Relaxed structures from a DFT study of interstitial H in amorphous In-Ga-Zn oxide (In:Ga:Zn = 1:2:1)

They can include metastable forms and reference structures, such as a clean host or a free molecule. Learned potentials proposed many of the starting structures, and made any amorphous part.

A periodic cell (Ga36In18O99Zn18), relaxed in r2SCAN:
171
Lattice="13.0226 0 0 0 13.0226 0 0 0 13.0226" pbc="T T T"
O 2.471 4.092 0.13
O 10.952 12.988 0.135
O 0.875 12.22 0.235
Zn 7.081 1.545 0.324
O 6.417 9.216 0.436
O 2.207 6.718 0.458
Ga 5.964 7.432 0.548
Zn 8.987 6.89 0.737
O 4.029 11.188 0.836
O 10.869 2.932 0.903
O 7.293 3.635 0.982
Ga 10.779 9.227 1.04
O 6.041 12.991 1.139
O 1.362 9.4 1.231
Zn 2.174 11.12 1.206
O 11.868 7.717 1.44
O 8.592 1.28 1.592
In 12.297 12.219 1.57
O 4.448 2.474 1.656
O 9.9 5.416 1.678
O 9.188 8.568 1.732
In 5.924 10.855 1.82
In 5.457 4.418 2.05
In 1.688 5.51 2.037
In 9.104 3.265 2.123
O 11.476 10.482 2.116
O 5.549 6.624 2.151
Zn 12.399 2.961 2.346
Ga 11.499 6.138 2.319
O 8.033 11.35 2.307
O 12.806 4.859 2.517
Zn 0.237 8.597 2.529
O 1.31 2.328 2.586
Zn 5.026 0.725 2.684
Ga 8.175 0.079 2.878
O 12.202 0.875 2.935
Ga 3.07 2.779 2.905
O 3.28 4.618 2.953
Ga 8.431 9.657 3.023
O 1.005 11.924 3.015
O 6.654 9.21 3.203
O 1.196 7.008 3.411
Ga 1.066 0.747 3.513
O 10.73 3.088 3.632
Ga 5.515 7.837 3.598
O 5.163 11.811 3.593
O 3.96 8.82 3.713
O 3.403 1.176 3.835
O 6.763 0.867 3.858
O 8.146 4.002 3.866
O 5.342 3.708 4.022
O 9.584 0.126 4.124
O 11.207 6.466 4.197
Ga 10.956 1.349 4.261
O 12.699 9.13 4.294
Zn 3.805 10.702 4.34
Ga 0.271 10.851 4.445
O 9.512 9.735 4.499
In 9.797 4.905 4.741
In 2.298 8.167 4.769
Zn 10.957 8.478 4.789
Zn 0.121 5.96 4.88
In 6.912 2.723 4.999
O 5.784 6.69 4.997
O 1.976 10.316 5.04
Ga 4.862 5.091 5.156
Ga 5.966 12.547 5.161
O 1.114 0.803 5.336
O 0.637 4.173 5.527
In 9.72 11.571 5.457
O 12.077 11.733 5.492
O 7.491 11.742 5.822
In 3.133 0.705 5.946
O 11.543 1.346 5.989
O 3.296 5.5 5.972
O 4.088 11.869 6.018
O 8.881 6.323 6.061
O 1.11 7.162 6.133
O 5.618 1.097 6.255
Zn 12.222 3.17 6.308
O 10.4 3.856 6.368
Ga 2.172 4.096 6.477
O 6.034 4.386 6.496
Zn 7.029 6.173 6.493
Ga 12.844 0.066 6.589
O 3.538 8.623 6.62
O 8.024 2.165 6.675
O 3.209 2.615 6.768
O 10.815 8.569 6.884
In 2.519 10.586 7.114
O 11.819 6.168 7.267
Ga 10.135 6.792 7.303
Zn 12.793 8.031 7.302
Zn 4.96 3.049 7.384
O 10.132 11.556 7.511
O 1.485 12.509 7.479
Ga 9.48 2.912 7.566
Zn 7.171 11.005 7.585
Ga 6.914 1.062 7.676
In 2.514 6.867 7.699
Ga 4.994 8.557 7.766
O 6.456 7.438 7.899
O 0.797 9.593 7.868
O 8.348 9.55 8.091
Ga 10.162 9.811 8.12
O 5.42 10.298 8.149
O 12.465 3.296 8.207
O 2.111 4.798 8.246
O 12.245 0.258 8.471
O 7.309 12.63 8.642
O 9.501 1.466 8.733
O 5.855 2.131 8.805
Ga 10.432 12.927 8.766
In 12.877 5.223 8.854
O 9.188 4.043 9.012
O 9.169 6.867 8.955
O 0.821 7.125 8.988
O 3.922 7.703 9.001
Ga 7.764 8.087 8.987
O 2.817 11.015 9.207
Ga 1.206 12.183 9.31
Ga 4.558 10.887 9.721
In 12.741 2.036 9.755
O 10.828 9.313 9.764
In 0.971 9.039 9.903
Ga 2.557 4.357 10.026
Ga 9.676 5.444 10.086
O 11.452 5.842 10.261
O 1.191 0.668 10.415
O 0.348 10.976 10.394
O 10.221 12.115 10.382
Ga 5.512 2.667 10.51
O 0.823 3.86 10.464
Zn 6.974 12.77 10.508
In 8.937 2.605 10.56
O 3.763 3.172 10.708
O 5.184 9.43 10.726
O 5.055 12.364 10.655
O 3.027 5.943 10.796
Ga 3.95 7.885 10.817
O 7.936 8.613 10.781
O 6.959 3.729 10.852
Zn 11.604 10.896 10.877
O 11.012 2.219 10.998
Ga 9.752 8.806 11.175
O 2.505 8.882 11.353
O 8.142 0.971 11.634
O 9.186 4.596 11.697
O 13.017 8.229 11.738
Ga 6.702 9.698 11.713
Ga 11.973 6.762 11.803
O 7.466 11.34 11.807
O 5.465 1.779 12.15
O 10.207 7.347 12.18
Ga 1.317 0.663 12.282
O 4.669 7.173 12.338
In 9.277 12.208 12.258
Zn 0.664 3.924 12.412
Ga 7.062 4.642 12.433
O 10.33 10.128 12.411
Ga 3.494 5.664 12.553
In 4.587 12.801 12.629
Ga 11.374 1.678 12.701
O 0.163 2.024 12.746
O 2.991 1.105 12.782
Ga 3.877 2.789 12.826
O 12.413 5.328 12.845
Ga 1.543 8.309 12.825
Zn 10.65 4.581 12.925
O 7.351 6.401 12.916
O 5.034 4.562 12.952
